Relaxed structures from a DFT study of Ni(CO)3 adsorbed on Al/Ni-terminated NiAl(110) precovered with 5.3 Al(CH3) per nm²

They can include metastable forms and reference structures, such as a clean host or a free molecule. Learned potentials proposed many of the starting structures, and made any amorphous part.

A slab (Al37C8H15Ni33O3), relaxed in rev-vdW-DF2 with the first 32 atoms held:
96
Lattice="9.9787 0 0 -3.3262 9.408 0 0 0 25" pbc="T T F"
Ni 0 0 6
Al 2.495 0 6
Ni 4.989 0 6
Al 7.484 0 6
Al -0.832 2.352 6
Ni 1.663 2.352 6
Al 4.158 2.352 6
Ni 6.652 2.352 6
Ni -1.663 4.704 6
Al 0.832 4.704 6
Ni 3.326 4.704 6
Al 5.821 4.704 6
Al -2.495 7.056 6
Ni 0 7.056 6
Al 2.495 7.056 6
Ni 4.989 7.056 6
Al 0.832 1.176 8.037
Ni 3.326 1.176 8.037
Al 5.821 1.176 8.037
Ni 8.316 1.176 8.037
Ni 0 3.528 8.037
Al 2.495 3.528 8.037
Ni 4.989 3.528 8.037
Al 7.484 3.528 8.037
Al -0.832 5.88 8.037
Ni 1.663 5.88 8.037
Al 4.158 5.88 8.037
Ni 6.653 5.88 8.037
Ni -1.663 8.232 8.037
Al 0.832 8.232 8.037
Ni 3.326 8.232 8.037
Al 5.821 8.232 8.037
Ni 0.016 0.036 10.008
Ni 1.677 2.326 10.039
Al -0.817 2.397 10.041
Ni 6.65 2.371 10.023
Al 0.81 4.665 10.048
Al 5.798 4.708 10.027
Ni 8.287 4.73 10.047
Al 4.156 2.305 10.074
Ni 3.309 4.681 10.079
Ni 0.029 7.048 10.113
Al -2.471 7.089 10.063
Al 2.519 7.052 10.094
Ni 4.981 7.058 10.095
Al -0.808 9.381 10.112
Al 4.155 9.405 10.051
Ni 1.667 9.36 10.152
Ni 8.354 1.241 11.954
Ni 4.98 3.54 12.013
Ni 1.647 5.769 11.986
Ni 6.582 5.909 11.989
Al 0.852 1.161 12.052
Al 5.907 1.222 12.089
Al 2.5 3.439 12.093
Al 7.41 3.596 12.112
Al -0.834 5.822 12.08
Al 5.91 8.293 12.054
Ni 3.44 1.064 12.238
Ni -0.035 3.491 12.236
Al 4.129 5.84 12.203
Ni 3.509 8.383 12.225
Al 0.928 8.112 12.261
Ni -1.61 8.16 12.261
Al 8.977 2.247 14
Al 4.312 2.427 13.993
Al 0.985 4.772 14.048
Al 7.44 6.802 13.99
Ni 2.603 6.919 14.05
C 3.878 8.448 14.018
Al 2.328 0.099 14.092
O 4.489 8.885 14.933
C 3.728 5.932 15.022
C 1.496 7.548 15.29
C 8.401 2.266 15.876
C 4.622 2.426 15.935
O 4.365 5.455 15.858
C 7.351 6.51 15.93
C 1.776 0.452 15.957
H 7.441 1.74 15.957
C 0.884 4.498 16.013
H 1.71 1.536 16.129
H 0.786 0.012 16.155
H 5.464 3.081 16.198
H 8.27 3.3 16.228
H 7.137 5.454 16.153
H 4.855 1.404 16.277
H 0.797 3.439 16.29
O 0.953 7.861 16.262
H -0.006 5.009 16.415
H -1.684 6.792 16.421
H 6.545 7.112 16.377
H 9.113 1.763 16.546
H 3.74 2.773 16.494
H 1.761 4.911 16.53
H 2.483 0.043 16.69

A slab (Al37C8H15Ni33O3), relaxed in rev-vdW-DF2 with the first 32 atoms held:
96
Lattice="9.9787 0 0 -3.3262 9.408 0 0 0 25" pbc="T T F"
Ni 0 0 6
Al 2.495 0 6
Ni 4.989 0 6
Al 7.484 0 6
Al -0.832 2.352 6
Ni 1.663 2.352 6
Al 4.158 2.352 6
Ni 6.652 2.352 6
Ni -1.663 4.704 6
Al 0.832 4.704 6
Ni 3.326 4.704 6
Al 5.821 4.704 6
Al -2.495 7.056 6
Ni 0 7.056 6
Al 2.495 7.056 6
Ni 4.989 7.056 6
Al 0.832 1.176 8.037
Ni 3.326 1.176 8.037
Al 5.821 1.176 8.037
Ni 8.316 1.176 8.037
Ni 0 3.528 8.037
Al 2.495 3.528 8.037
Ni 4.989 3.528 8.037
Al 7.484 3.528 8.037
Al -0.832 5.88 8.037
Ni 1.663 5.88 8.037
Al 4.158 5.88 8.037
Ni 6.653 5.88 8.037
Ni -1.663 8.232 8.037
Al 0.832 8.232 8.037
Ni 3.326 8.232 8.037
Al 5.821 8.232 8.037
Ni 0.007 0.014 10.047
Ni 1.663 2.339 10.044
Al -0.815 2.385 10.037
Ni 6.662 2.373 10.048
Al 0.812 4.665 10.043
Ni 3.311 4.689 10.028
Al 5.821 4.743 10.047
Al 4.16 2.32 10.057
Ni 8.303 4.725 10.073
Ni -0.01 7.03 10.067
Al 2.5 7.068 10.081
Ni 4.992 7.075 10.079
Al 7.476 7.071 10.098
Al -0.818 9.383 10.095
Ni 1.681 9.389 10.104
Al 4.139 9.404 10.08
Ni 8.348 1.241 11.964
Ni 4.993 3.567 11.968
Ni 1.634 5.771 11.98
Ni 3.437 1.093 12.105
Al 0.872 1.171 12.081
Al 2.58 3.441 12.124
Al 7.464 3.573 12.099
Al -0.855 5.865 12.104
Al 4.052 5.912 12.072
Al 0.823 8.107 12.13
Al 5.804 8.305 12.112
Al 5.869 1.292 12.187
Ni 0.033 3.49 12.193
Ni 6.536 5.921 12.199
Ni -1.682 8.247 12.235
Ni 3.326 8.317 12.273
Al 9.021 2.265 13.976
Al 5.587 4.638 13.972
Al 0.933 4.746 13.985
Al 2.557 0.123 14.088
Al 7.507 6.988 14.077
C 3.678 8.299 14.056
Ni 1.798 9.229 14.116
O 4.341 8.088 15.01
C 5.484 1.173 15.232
C 1.196 8.114 15.367
C 4.978 4.723 15.837
C 2.034 0.703 15.905
C 8.72 2.129 15.914
C 1.219 4.674 15.927
H 2.237 1.782 15.992
H 4.137 4.033 15.995
H 4.63 5.75 16.029
C -2.375 6.814 16.042
H 0.97 0.533 16.119
H 8.355 1.127 16.188
O 5.55 1.864 16.151
H 7.957 2.859 16.227
H 1.477 3.644 16.214
H 2.041 5.329 16.245
H 7.734 5.759 16.331
O 0.955 7.579 16.361
H -0.346 2.333 16.488
H 0.317 4.963 16.487
H 6.663 7.169 16.491
H -1.549 7.387 16.48
H 5.755 4.481 16.574
H 2.616 0.201 16.692

A slab (Al37C8H15Ni33O3), relaxed in rev-vdW-DF2 with the first 32 atoms held:
96
Lattice="9.9787 0 0 -3.3262 9.408 0 0 0 25" pbc="T T F"
Ni 0 0 6
Al 2.495 0 6
Ni 4.989 0 6
Al 7.484 0 6
Al -0.832 2.352 6
Ni 1.663 2.352 6
Al 4.158 2.352 6
Ni 6.652 2.352 6
Ni -1.663 4.704 6
Al 0.832 4.704 6
Ni 3.326 4.704 6
Al 5.821 4.704 6
Al -2.495 7.056 6
Ni 0 7.056 6
Al 2.495 7.056 6
Ni 4.989 7.056 6
Al 0.832 1.176 8.037
Ni 3.326 1.176 8.037
Al 5.821 1.176 8.037
Ni 8.316 1.176 8.037
Ni 0 3.528 8.037
Al 2.495 3.528 8.037
Ni 4.989 3.528 8.037
Al 7.484 3.528 8.037
Al -0.832 5.88 8.037
Ni 1.663 5.88 8.037
Al 4.158 5.88 8.037
Ni 6.653 5.88 8.037
Ni -1.663 8.232 8.037
Al 0.832 8.232 8.037
Ni 3.326 8.232 8.037
Al 5.821 8.232 8.037
Ni 4.994 0.008 10.028
Ni 1.626 2.321 10.009
Al 0.832 4.69 10.004
Ni 0.039 7.039 10.031
Al -0.856 9.37 10.037
Al 7.47 0.011 10.132
Ni 9.942 0.001 10.059
Al 9.1 2.337 10.067
Al 4.155 2.368 10.051
Ni 3.36 4.716 10.096
Al 5.819 4.704 10.097
Ni 8.295 4.707 10.091
Al -2.457 7.088 10.059
Al 2.546 7.083 10.057
Ni 5.03 7.074 10.104
Ni 6.635 2.372 10.154
Ni 3.277 1.155 11.939
Ni 1.724 5.824 11.939
Ni -0.042 3.557 11.973
Ni 6.756 5.977 12.019
Al 0.847 8.222 12.028
Al 5.757 1.128 12.13
Al 0.815 1.167 12.059
Al 2.363 3.486 12.088
Al -0.722 5.877 12.122
Al 5.821 8.297 12.137
Ni 4.777 3.392 12.236
Al 7.395 3.633 12.238
Al 4.263 5.874 12.161
Ni -1.622 8.235 12.249
Ni 8.272 1.331 12.275
Ni 3.308 8.142 12.292
Al 2.677 0.141 13.98
Al -0.553 2.516 14.004
C 4.296 3.509 14.001
Al 2.225 6.853 13.977
Al 7.449 0.039 14.093
Ni 5.829 4.764 14.075
Al 7.458 6.919 14.077
O 3.547 3.244 14.882
C 6.768 3.799 15.259
C 5.081 5.838 15.281
C 0.112 2.773 15.836
H 1.212 2.791 15.806
H 0.604 6.276 15.843
C 1.698 6.387 15.811
C 3.137 0.344 15.881
H 3.791 1.216 16.013
C -2.233 7.11 16.031
C 7.23 0.12 16.051
H 2.136 5.413 16.077
H -0.225 3.741 16.237
H 6.248 0.572 16.272
O 7.086 3.307 16.256
O 4.712 6.315 16.267
H -1.202 7.392 16.274
H 0.337 8.863 16.256
H 7.088 7.9 16.432
H 2.242 0.496 16.505
H 7.991 0.744 16.539
H -0.209 1.989 16.537
H 3.927 8.534 16.515
H 7.513 6.183 16.575
H 2.003 7.121 16.57

A slab (Al37C8H15Ni33O3), relaxed in rev-vdW-DF2 with the first 32 atoms held:
96
Lattice="9.9787 0 0 -3.3262 9.408 0 0 0 25" pbc="T T F"
Ni 0 0 6
Al 2.495 0 6
Ni 4.989 0 6
Al 7.484 0 6
Al -0.832 2.352 6
Ni 1.663 2.352 6
Al 4.158 2.352 6
Ni 6.652 2.352 6
Ni -1.663 4.704 6
Al 0.832 4.704 6
Ni 3.326 4.704 6
Al 5.821 4.704 6
Al -2.495 7.056 6
Ni 0 7.056 6
Al 2.495 7.056 6
Ni 4.989 7.056 6
Al 0.832 1.176 8.037
Ni 3.326 1.176 8.037
Al 5.821 1.176 8.037
Ni 8.316 1.176 8.037
Ni 0 3.528 8.037
Al 2.495 3.528 8.037
Ni 4.989 3.528 8.037
Al 7.484 3.528 8.037
Al -0.832 5.88 8.037
Ni 1.663 5.88 8.037
Al 4.158 5.88 8.037
Ni 6.653 5.88 8.037
Ni -1.663 8.232 8.037
Al 0.832 8.232 8.037
Ni 3.326 8.232 8.037
Al 5.821 8.232 8.037
Ni 5.024 0 10.022
Al 4.165 2.347 9.998
Ni 6.664 2.32 10.023
Ni 1.662 2.373 10.023
Ni 3.306 4.698 10.023
Al -0.831 2.35 10.087
Ni -1.651 4.719 10.099
Al 0.814 4.717 10.104
Al 5.831 4.706 10.057
Al -2.483 7.048 10.114
Ni -0.01 7.039 10.099
Ni 5.004 7.044 10.097
Al 2.497 7.056 10.086
Ni -3.31 9.398 10.098
Al -0.83 9.398 10.057
Al 4.186 9.389 10.097
Ni 3.388 1.232 11.975
Al 2.479 3.54 12.047
Ni 4.957 3.452 11.975
Al 7.418 3.481 12.043
Al 0.854 8.31 12.042
Al 5.886 1.131 12.105
Al 0.875 1.269 12.089
Al 4.084 5.809 12.089
Al 5.918 8.162 12.087
Ni 8.388 1.129 12.221
Ni -0.064 3.551 12.212
Al -0.892 5.923 12.203
Ni 1.619 5.934 12.211
Ni 3.396 8.18 12.221
Ni 6.484 5.706 12.257
Ni -1.557 8.449 12.255
Al 4.145 2.362 13.93
Ni -2.374 6.972 14.011
Al 8.945 2.474 14.083
Al 0.979 4.602 14.066
C 6.126 5.733 14.068
Al 2.31 7.21 14.081
C -1.712 8.783 14.064
Al 4.432 9.214 14.09
O 1.726 0.159 14.95
O 5.431 5.358 14.955
C -1.936 6.666 15.7
C 4.351 2.207 15.872
C 8.438 2.793 15.965
C 1.412 4.303 15.975
C 1.839 7.592 15.961
C 4.877 8.901 15.992
H 5.245 1.606 16.105
H 7.416 2.428 16.147
H 1.823 8.679 16.129
H 1.403 3.226 16.205
H 8.455 3.868 16.193
H 2.417 4.689 16.205
H 0.839 7.203 16.196
H 4.865 7.819 16.197
H 5.893 9.274 16.196
H 3.482 1.702 16.319
H 4.477 3.194 16.338
H 0.698 4.798 16.649
H 9.109 2.287 16.674
H 2.55 7.15 16.674
H 4.186 9.39 16.694
O -1.67 6.48 16.806

A slab (Al37C8H15Ni33O3), relaxed in rev-vdW-DF2 with the first 32 atoms held:
96
Lattice="9.9787 0 0 -3.3262 9.408 0 0 0 25" pbc="T T F"
Ni 0 0 6
Al 2.495 0 6
Ni 4.989 0 6
Al 7.484 0 6
Al -0.832 2.352 6
Ni 1.663 2.352 6
Al 4.158 2.352 6
Ni 6.652 2.352 6
Ni -1.663 4.704 6
Al 0.832 4.704 6
Ni 3.326 4.704 6
Al 5.821 4.704 6
Al -2.495 7.056 6
Ni 0 7.056 6
Al 2.495 7.056 6
Ni 4.989 7.056 6
Al 0.832 1.176 8.037
Ni 3.326 1.176 8.037
Al 5.821 1.176 8.037
Ni 8.316 1.176 8.037
Ni 0 3.528 8.037
Al 2.495 3.528 8.037
Ni 4.989 3.528 8.037
Al 7.484 3.528 8.037
Al -0.832 5.88 8.037
Ni 1.663 5.88 8.037
Al 4.158 5.88 8.037
Ni 6.653 5.88 8.037
Ni -1.663 8.232 8.037
Al 0.832 8.232 8.037
Ni 3.326 8.232 8.037
Al 5.821 8.232 8.037
Ni 4.995 0.01 10.029
Ni 1.627 2.32 10.01
Al 0.828 4.685 10.004
Ni 0.038 7.035 10.027
Al -0.856 9.37 10.036
Al 7.469 0.012 10.133
Ni 9.943 0.001 10.056
Al 9.1 2.339 10.069
Al 4.157 2.371 10.053
Ni 3.358 4.715 10.095
Al 5.818 4.705 10.098
Ni 8.293 4.707 10.094
Al -2.457 7.089 10.059
Al 2.547 7.085 10.055
Ni 5.031 7.074 10.1
Ni 6.636 2.373 10.158
Ni 3.274 1.159 11.935
Ni 1.721 5.822 11.93
Ni -0.044 3.558 11.985
Ni 6.754 5.983 12.019
Al 0.845 8.219 12.017
Al 5.752 1.129 12.135
Al 0.813 1.167 12.062
Al 2.362 3.487 12.091
Al -0.725 5.88 12.123
Al 5.817 8.3 12.132
Ni 4.777 3.392 12.248
Al 7.39 3.638 12.243
Al 4.26 5.877 12.159
Ni 8.264 1.332 12.271
Ni 3.298 8.14 12.299
Ni -1.621 8.243 12.251
Al 2.714 0.132 13.978
Al -0.566 2.503 14.008
C 4.31 3.494 14.019
Al 2.209 6.839 13.973
Al 7.45 0.033 14.092
Ni 5.811 4.791 14.079
Al 7.453 6.933 14.075
O 3.579 3.205 14.906
C 5.042 5.901 15.24
C 6.779 3.901 15.293
H 0.584 6.154 15.8
C 1.676 6.289 15.782
C 3.274 0.3 15.856
H 4.041 1.082 15.94
H 1.172 2.581 15.861
C 0.076 2.679 15.857
H 2.131 5.309 15.999
C -2.231 7.159 16.026
C 7.371 0.075 16.062
O 4.678 6.434 16.2
H 0.375 8.764 16.224
O 7.136 3.48 16.309
H -0.167 3.675 16.258
H -1.172 7.326 16.26
H 7.107 1.078 16.425
H -2.784 8.04 16.391
H 2.438 0.573 16.518
H -0.354 1.928 16.536
H 3.306 8.772 16.456
H 5.021 9.216 16.499
H 7.408 6.292 16.609
H 1.962 6.982 16.585

A slab (Al37C5H15Ni32), relaxed in rev-vdW-DF2 with the first 32 atoms held:
89
Lattice="9.9787 0 0 -3.3262 9.408 0 0 0 25" pbc="T T F"
Ni 0 0 6
Al 2.495 0 6
Ni 4.989 0 6
Al 7.484 0 6
Al -0.832 2.352 6
Ni 1.663 2.352 6
Al 4.158 2.352 6
Ni 6.652 2.352 6
Ni -1.663 4.704 6
Al 0.832 4.704 6
Ni 3.326 4.704 6
Al 5.821 4.704 6
Al -2.495 7.056 6
Ni 0 7.056 6
Al 2.495 7.056 6
Ni 4.989 7.056 6
Al 0.832 1.176 8.037
Ni 3.326 1.176 8.037
Al 5.821 1.176 8.037
Ni 8.316 1.176 8.037
Ni 0 3.528 8.037
Al 2.495 3.528 8.037
Ni 4.989 3.528 8.037
Al 7.484 3.528 8.037
Al -0.832 5.88 8.037
Ni 1.663 5.88 8.037
Al 4.158 5.88 8.037
Ni 6.653 5.88 8.037
Ni -1.663 8.232 8.037
Al 0.832 8.232 8.037
Ni 3.326 8.232 8.037
Al 5.821 8.232 8.037
Al 7.481 0.001 10.044
Ni 6.654 2.358 10.048
Ni 3.316 4.689 10.049
Al 5.811 4.709 10.019
Al 2.5 7.054 10.035
Ni 5 7.059 10.045
Ni 0.007 0.021 10.067
Ni 1.668 2.333 10.065
Al 4.15 2.323 10.073
Al -0.82 2.384 10.069
Al 0.815 4.679 10.066
Ni 8.305 4.718 10.063
Al -2.486 7.092 10.073
Ni 0.001 7.056 10.064
Al -0.826 9.397 10.125
Ni 1.645 9.404 10.086
Ni 8.311 1.211 12.003
Ni 4.995 3.559 11.982
Ni 1.691 5.875 11.995
Ni 6.577 5.901 11.984
Ni 3.324 8.201 11.964
Al 5.904 1.146 12.136
Al 0.853 1.173 12.094
Al 2.496 3.513 12.085
Al 7.417 3.585 12.141
Al -0.838 5.878 12.073
Al 5.757 8.289 12.139
Al 4.136 5.873 12.194
Al 0.868 8.173 12.17
Ni 3.443 1.167 12.257
Ni -0.04 3.539 12.251
Ni -1.714 8.182 12.263
Al 9.052 2.192 13.999
Al 4.301 2.562 13.983
Al 0.95 4.858 13.983
Al 7.363 6.818 13.987
Al 2.454 0.033 14.08
C 8.842 1.998 15.946
C 4.614 2.898 15.896
C 1.104 5.092 15.932
C 7.146 6.413 15.899
H 5.333 3.723 16.011
H 6.987 5.331 16.031
C 2.392 0.053 16.056
H 8.232 1.113 16.181
H 1.959 5.741 16.176
H 0.195 5.557 16.346
H 6.26 6.93 16.305
H 5.025 2.01 16.402
H 8.339 2.882 16.372
H 3.689 3.188 16.42
H 1.245 4.129 16.447
H -1.913 9.13 16.434
H 2.593 1.053 16.465
H -0.165 1.89 16.453
H -1.964 6.71 16.503
H -0.171 8.778 16.465
